Relaxed structures: P-4m2 CdZnTe2(100) [zincblende (110)] on Pnma LaYO3(001)

2 cells of CdZnTe2(100) on 1 of LaYO3(001), with [001] along [100]; the film is strained by −4.2% and −4.8% in the plane and +4.4% along its normal. The learned potential PET-MAD placed the film on the substrate, for up to three pairs of terminations. DFT then relaxed up to 6 Å on each side of the interface, with the rest of the substrate held and the rest of the film rigid, and the same atoms of each slab alone.

The strained slab of P-4m2 CdZnTe2(100) [zincblende (110)] alone (10 Cd, 20 Te and 10 Zn atoms), relaxed in r2SCAN+rVV10:
40
Lattice="6.0746 0 0 0 8.4871 0 0 0 34.56" pbc="T T F"
Te 0.54 2.103 6.627
Te 0.539 6.346 6.627
Zn 5.481 4.224 7.538
Zn 5.482 8.468 7.538
Cd 1.915 2.106 9.059
Cd 1.915 6.349 9.059
Te 3.7 4.228 9.387
Te 3.701 8.471 9.388
Te 0.496 2.096 11.516
Te 0.496 6.34 11.516
Zn 5.074 4.218 11.634
Zn 5.075 8.462 11.634
Cd 1.976 2.089 13.88
Te 3.737 4.212 13.878
Cd 1.976 6.333 13.88
Te 3.737 8.455 13.878
Te 0.441 2.094 16.191
Zn 5.03 4.216 16.191
Te 0.441 6.338 16.191
Zn 5.03 8.459 16.191
Cd 1.976 2.089 18.504
Te 3.737 4.212 18.503
Cd 1.976 6.333 18.504
Te 3.737 8.455 18.503
Te 0.441 2.094 20.816
Zn 5.03 4.216 20.815
Te 0.441 6.338 20.816
Zn 5.03 8.459 20.815
Cd 1.976 2.089 23.129
Te 3.737 4.212 23.128
Cd 1.976 6.333 23.129
Te 3.737 8.455 23.128
Te 0.399 2.101 25.395
Te 0.399 6.344 25.395
Zn 4.955 4.223 25.508
Zn 4.955 8.466 25.508
Cd 2.447 2.103 27.184
Cd 2.447 6.346 27.184
Te 3.978 4.224 27.933
Te 3.978 8.467 27.933

The interface (10 Cd, 14 La, 42 O, 20 Te, 14 Y and 10 Zn atoms), relaxed in r2SCAN+rVV10:
110
Lattice="6.0746 0 0 0 8.4871 0 0 0 56" pbc="T T F"
O 2.26 0.183 6.825
O 2.263 4.059 6.828
O 0.551 6.366 7.237
La 2.94 6.367 7.351
La 3.257 2.121 7.531
Y 0.226 4.265 7.687
Y 0.224 8.466 7.687
O 5.654 2.121 7.829
O 4.309 4.893 8.725
O 4.305 7.842 8.718
O 1.014 4.527 9.644
O 1.011 8.207 9.644
O 2.721 2.122 9.77
La 5.748 6.364 10.406
Y 3.072 4.263 10.502
Y 3.071 8.466 10.502
La 0.363 2.122 10.681
O 3.391 6.366 11.286
O 4.896 0.587 11.66
O 4.896 3.657 11.66
O 1.859 0.587 12.341
O 1.859 3.657 12.341
O 0.364 6.365 12.704
La 3.339 2.122 13.374
Y 0 0 13.467
Y 0 4.244 13.467
La 2.735 6.365 13.561
O 5.711 2.122 14.231
O 4.215 4.83 14.594
O 4.215 7.901 14.594
O 1.178 4.83 15.275
O 1.178 7.901 15.275
O 2.674 2.122 15.638
La 5.772 6.365 16.308
Y 3.037 0 16.401
Y 3.037 4.244 16.401
La 0.302 2.122 16.494
O 3.401 6.365 17.165
O 4.896 0.587 17.527
O 4.896 3.657 17.527
O 1.859 0.587 18.209
O 1.859 3.657 18.209
O 0.364 6.365 18.571
La 3.339 2.122 19.242
Y 0 0 19.335
Y 0 4.244 19.335
La 2.735 6.365 19.428
O 5.711 2.122 20.099
O 4.215 4.83 20.461
O 4.215 7.901 20.461
O 1.282 4.844 21.081
O 1.281 7.886 21.081
O 2.707 2.12 21.607
La 5.782 6.364 22.121
Y 3.052 0 22.282
Y 3.052 4.24 22.28
La 0.282 2.119 22.378
O 5.178 0.157 23.058
O 5.178 4.082 23.058
O 3.343 6.363 23.088
O 1.914 0.55 24.231
O 1.916 3.692 24.233
O 0.405 6.362 24.57
Y 5.954 0.001 25.038
O 5.336 2.118 24.973
Y 5.954 4.236 25.038
La 2.804 6.357 25.26
La 3.12 2.118 25.533
O 4.001 4.487 26.168
O 4.001 8.228 26.164
Te 0.562 2.098 28.018
Te 0.738 6.342 28.079
Cd 4.843 4.346 28.183
Cd 4.842 8.34 28.181
Zn 1.741 2.089 30.35
Te 3.302 4.193 30.442
Te 3.303 8.473 30.443
Zn 1.812 6.333 30.464
Te 0.57 2.087 32.735
Cd 4.86 4.186 32.738
Cd 4.861 8.473 32.738
Te 0.528 6.33 32.763
Zn 1.845 2.087 35.055
Te 3.33 4.209 35.055
Zn 1.845 6.331 35.055
Te 3.33 8.453 35.055
Te 0.552 2.083 37.367
Cd 4.865 4.204 37.368
Te 0.552 6.327 37.367
Cd 4.865 8.448 37.368
Zn 1.845 2.087 39.679
Te 3.33 4.209 39.68
Zn 1.845 6.331 39.679
Te 3.33 8.453 39.68
Te 0.552 2.083 41.991
Cd 4.865 4.204 41.993
Te 0.552 6.327 41.991
Cd 4.865 8.448 41.993
Zn 1.845 2.087 44.304
Te 3.33 4.209 44.304
Zn 1.845 6.331 44.304
Te 3.33 8.453 44.304
Te 0.453 2.094 46.512
Te 0.453 6.337 46.512
Cd 4.722 4.216 46.766
Cd 4.722 8.459 46.766
Zn 2.246 2.097 48.35
Zn 2.246 6.341 48.35
Te 3.395 4.22 49.23
Te 3.395 8.463 49.23

The strained slab of P-4m2 CdZnTe2(100) [zincblende (110)] alone (10 Cd, 20 Te and 10 Zn atoms), relaxed in r2SCAN+rVV10:
40
Lattice="6.0746 0 0 0 8.4871 0 0 0 34.56" pbc="T T F"
Te 0.8 2.072 6.609
Te 0.8 6.316 6.61
Cd 5.363 4.194 7.384
Cd 5.363 8.437 7.384
Zn 1.816 2.073 9.019
Zn 1.817 6.316 9.019
Te 3.334 4.194 9.19
Te 3.334 8.438 9.19
Te 0.587 2.066 11.409
Te 0.587 6.31 11.409
Cd 4.895 4.187 11.487
Cd 4.895 8.431 11.487
Zn 1.837 2.063 13.755
Te 3.322 4.185 13.756
Zn 1.837 6.307 13.755
Te 3.322 8.429 13.756
Te 0.544 2.059 16.067
Cd 4.857 4.18 16.069
Te 0.544 6.302 16.067
Cd 4.857 8.424 16.069
Zn 1.837 2.063 18.38
Te 3.322 4.185 18.38
Zn 1.837 6.307 18.38
Te 3.322 8.429 18.38
Te 0.544 2.059 20.692
Cd 4.857 4.18 20.693
Te 0.544 6.302 20.692
Cd 4.857 8.424 20.693
Zn 1.837 2.063 23.004
Te 3.322 4.185 23.005
Zn 1.837 6.307 23.004
Te 3.322 8.429 23.005
Te 0.445 2.069 25.212
Te 0.445 6.313 25.212
Cd 4.714 4.191 25.466
Cd 4.714 8.435 25.466
Zn 2.238 2.073 27.05
Zn 2.238 6.316 27.05
Te 3.387 4.195 27.93
Te 3.387 8.439 27.93
